Relaxed surfaces of BiBO3 (P212121)

Miller indices refer to the conventional cell with roughly a = 5.8 Å, b = 5.1 Å, c = 8.2 Å. A slab's termination, or an adsorbate's site, needn't be the most stable one. Unless it was free, the lattice is the bulk crystal's, which may come from another functional.

A (101) slab (12 B, 12 Bi and 36 O atoms), relaxed in r2SCAN with the first 20 atoms held:
60
Lattice="5.1205 0 0 0 10.411 0 0 0 28.7148" pbc="T T F"
O 1.708 6.044 12.097
O 3.413 1.274 12.727
Bi 1.069 8.421 12.775
B 1.32 4.982 12.891
O 0.004 4.776 13.186
O 2.293 4.089 13.298
B 3.8 0.154 13.438
O 5.117 10.216 13.526
Bi 1.491 2.043 13.583
O 2.827 9.868 14.129
O 0.267 7.427 14.586
Bi 4.052 4.841 15.132
O 2.557 7.079 15.189
B 1.24 6.73 15.277
O 4.854 2.795 15.417
O 2.564 2.108 15.529
B 3.881 1.902 15.824
Bi 3.629 8.875 15.94
O 0.852 5.611 15.988
O 4.268 0.84 16.618
O 3.135 7.911 7.764
O 2.268 2.897 8.014
Bi 1.259 4.854 8.088
B 1.674 1.683 8.203
O 0.321 1.476 8.253
O 2.522 0.587 8.433
B 3.761 6.901 8.413
Bi 1.491 9.054 8.599
O 5.095 6.82 8.675
O 2.988 5.805 8.94
O 0.551 4.152 9.943
Bi 4.168 1.471 9.966
O 4.734 9.746 10.307
O 2.503 8.762 10.459
B 1.453 3.288 10.6
O 2.775 3.593 10.688
B 3.843 8.83 10.811
O 0.955 2.145 11.141
Bi 3.717 5.451 11.198
O 4.263 7.933 11.774
O 1.703 9.362 16.941
Bi 1.157 1.434 17.517
O 3.515 4.739 17.574
B 1.282 8.466 17.904
O 0.215 3.292 18.027
B 4.013 3.596 18.115
O 5.063 8.533 18.256
O 2.174 7.55 18.408
Bi 1.608 5.414 18.748
O 3.111 2.732 18.772
O 0.427 1.08 19.775
O 2.535 0.064 20.04
Bi 4.052 8.242 20.116
O 5.082 6.297 20.282
B 1.2 10.394 20.302
B 4.234 5.202 20.512
O 2.881 5.409 20.462
Bi 3.819 2.031 20.627
O 4.829 3.988 20.701
O 0.575 9.384 20.95

A (101) slab (12 B, 12 Bi and 36 O atoms), relaxed in r2SCAN with the first 20 atoms held:
60
Lattice="5.1205 0 0 0 10.411 0 0 0 28.6027" pbc="T T F"
O 0.267 7.427 12.097
Bi 4.052 4.841 12.642
O 2.557 7.079 12.699
B 1.24 6.73 12.787
O 4.854 2.795 12.928
O 2.564 2.108 13.04
B 3.881 1.902 13.335
O 0.852 5.611 13.498
Bi 3.629 8.875 13.451
O 4.268 0.84 14.129
O 1.708 9.403 14.474
O 3.413 4.632 15.104
Bi 1.069 1.368 15.152
B 1.32 8.341 15.268
O 0.004 8.134 15.563
O 2.293 7.447 15.675
B 3.8 3.513 15.815
O 5.117 3.164 15.903
Bi 1.491 5.401 15.961
O 2.827 2.815 16.506
O 0.448 4.22 7.7
Bi 3.972 1.181 8.149
B 1.289 3.291 8.205
O 2.674 3.44 8.279
O 0.015 9.781 8.4
Bi 3.843 5.315 8.55
O 2.825 9.417 8.515
O 0.81 2.08 8.728
B 4.07 8.919 8.65
O 4.417 7.701 9.207
O 1.83 6.025 9.753
Bi 1.188 8.373 10.178
O 3.504 1.275 10.267
O 4.926 4.85 10.438
B 1.224 5.002 10.4
B 3.824 0.119 11.025
O 1.959 4.066 11.079
Bi 1.41 1.932 11.182
O 5.101 10.146 11.188
O 2.778 9.949 11.692
O 0.218 0.294 16.911
O 2.541 0.097 17.414
Bi 3.97 8.311 17.42
O 4.519 6.176 17.524
B 1.264 10.124 17.578
B 3.784 5.241 18.203
O 2.365 5.392 18.165
O 0.944 8.968 18.336
Bi 3.749 1.87 18.425
O 4.39 4.218 18.85
O 1.856 2.541 19.396
O 3.37 8.163 19.875
B 1.51 1.324 19.952
O 0.265 0.826 20.087
Bi 1.282 4.927 20.053
O 2.576 0.461 20.203
O 0.114 6.803 20.323
B 3.85 6.952 20.397
Bi 1.412 9.062 20.454
O 3.009 6.023 20.903

A (211) slab (20 B, 20 Bi and 60 O atoms), relaxed in r2SCAN with the first 32 atoms held:
100
Lattice="9.9823 0 0 -5.2533 10.5946 0 0 0 26.3572" pbc="T T F"
Bi 0.679 2.169 11.223
O 3.367 5.818 11.231
O -0.586 10.546 11.208
Bi 5.454 2.522 11.348
O 0.327 0.043 11.768
O -1.088 5.023 11.766
O 2.676 1.866 12.136
O 1.375 7.4 12.655
O 5.715 6.847 12.781
O -0.927 8.005 12.849
Bi -2.038 9.948 12.78
B 3.006 2.875 13.022
O 7.13 1.671 13.075
B 0.41 8.265 13.085
Bi 2.736 10.197 13.06
O 4.342 3.191 13.174
O -0.585 2.161 13.551
B 8.069 2.539 13.598
B 5.329 7.858 13.612
O 2.041 3.599 13.661
Bi -1.947 5.817 13.676
O 0.74 9.465 13.684
Bi 2.827 6.169 13.801
O 4.001 8.044 13.945
O 7.683 3.691 14.221
O -3.714 8.67 14.219
O 0.049 5.514 14.59
O 4.001 0.453 15.108
Bi 0.588 3.001 15.233
O 3.088 10.494 15.234
Bi 5.363 3.25 15.513
O 4.503 5.318 15.528
O 6.726 0.256 7.827
O 2.658 4.95 7.824
O -4.032 10.278 8.035
B 5.698 1.027 8.247
Bi 3.283 2.957 8.207
O 4.373 0.716 8.303
Bi 7.961 3.101 8.295
B 2.967 6.197 8.327
O 6.911 4.922 8.394
O 4.242 6.641 8.477
B 0.706 0.733 8.67
O 5.963 2.364 8.66
O -0.811 5.5 8.674
B -2.131 5.897 8.657
O 1.933 7.041 8.736
Bi -2.1 9.306 8.783
Bi 2.87 9.531 8.863
O -2.57 7.136 9.021
O 9.367 0.83 9.074
O 1.514 1.825 9.138
O -0.086 8.736 9.779
O 3.857 3.72 10.159
Bi 0.48 6.413 10.196
O 8.328 3.162 10.373
Bi 5.311 6.573 10.353
O 1.597 4.381 10.544
O 4.557 8.671 10.535
B 0.341 9.775 10.556
O 1.703 10.085 10.634
B 2.913 4.664 10.678
O -3.141 9.38 10.815
B -4.524 9.572 11.019
B -2.038 4.212 11.199
O 6.62 4.351 11.53
O 1.712 1.129 15.15
B 3.014 1.28 15.519
B 0.357 6.454 15.559
O 1.741 6.7 15.756
B 7.834 0.91 15.976
O 6.757 5.77 16.134
B 5.429 6.173 16.09
O -0.585 7.161 16.205
O 6.503 1.034 16.254
O 3.357 2.46 16.275
Bi -4.633 9.465 16.303
Bi 0.085 9.75 16.424
O 8.688 1.871 16.531
O 4.986 7.322 16.649
O -2.676 9.078 17.273
O 5.95 3.241 17.749
O -0.89 4.591 17.746
Bi -2.056 6.462 17.835
Bi 2.745 6.983 17.793
B -2.367 10.3 17.842
O 4.204 0.078 18.021
O 1.895 0.628 18.044
O 1.119 3.446 17.993
O 1.594 8.894 18.043
B 0.461 4.667 18.128
O 3.894 9.195 18.142
Bi 7.946 2.483 18.438
B 5.482 4.444 18.425
O 4.13 4.595 18.395
B 2.674 9.761 18.364
Bi 2.985 2.534 18.467
O 0.984 5.835 18.532
O 7.675 0.412 18.841
O 6.414 5.248 18.963

A (010) slab (12 B, 12 Bi and 36 O atoms), relaxed in r2SCAN with the first 26 atoms held:
60
Lattice="5.9129 0 0 0 8.5689 0 0 0 29.7414" pbc="T T F"
O 5.53 5.568 11.883
Bi 4.481 1.43 12.099
B 5.58 4.243 12.27
B 2.624 4.326 12.351
Bi 1.525 7.139 12.522
O 2.574 3.001 12.738
O 2.452 5.292 13.324
O 5.706 3.905 13.587
O 3.163 8.19 13.594
O 0.505 1.008 13.857
O 0.383 7.286 14.443
Bi 1.432 2.854 14.66
B 0.332 0.042 14.831
B 3.289 8.527 14.911
Bi 4.388 5.715 15.082
O 3.339 1.283 15.298
O 3.461 7.561 15.884
O 0.207 0.379 16.147
O 2.75 4.663 16.155
O 5.408 3.277 16.418
O 5.53 5.568 17.003
Bi 4.481 1.43 17.22
B 5.58 4.243 17.391
B 2.624 4.326 17.471
Bi 1.525 7.139 17.642
O 2.574 3.001 17.859
O 1.657 5.786 7.145
Bi 1.363 7.831 7.383
B 1.58 4.757 8.029
O 2.632 3.888 8.242
O 3.111 7.991 8.508
O 0.646 1.079 8.768
O 0.46 4.494 8.82
O 0.207 7.414 9.213
B 0.292 0.15 9.711
B 3.33 8.426 9.802
Bi 1.604 2.864 9.852
Bi 4.515 5.65 9.888
O 3.44 1.19 10.142
O 3.536 7.493 10.791
O 0.212 0.406 11.044
O 2.731 4.663 11.04
O 5.346 3.298 11.294
O 2.389 5.271 18.447
O 5.687 3.906 18.702
O 3.168 8.163 18.698
O 0.58 1.076 18.951
O 0.483 7.379 19.599
B 0.374 0.143 19.94
Bi 1.558 2.919 19.853
Bi 4.56 5.705 19.889
B 3.249 8.419 20.03
O 3.163 1.155 20.529
O 3.417 4.075 20.921
O 3.602 7.49 20.974
O 0.155 0.578 21.233
O 5.588 4.681 21.499
B 4.536 3.812 21.712
Bi 4.319 0.738 22.359
O 4.613 2.783 22.596
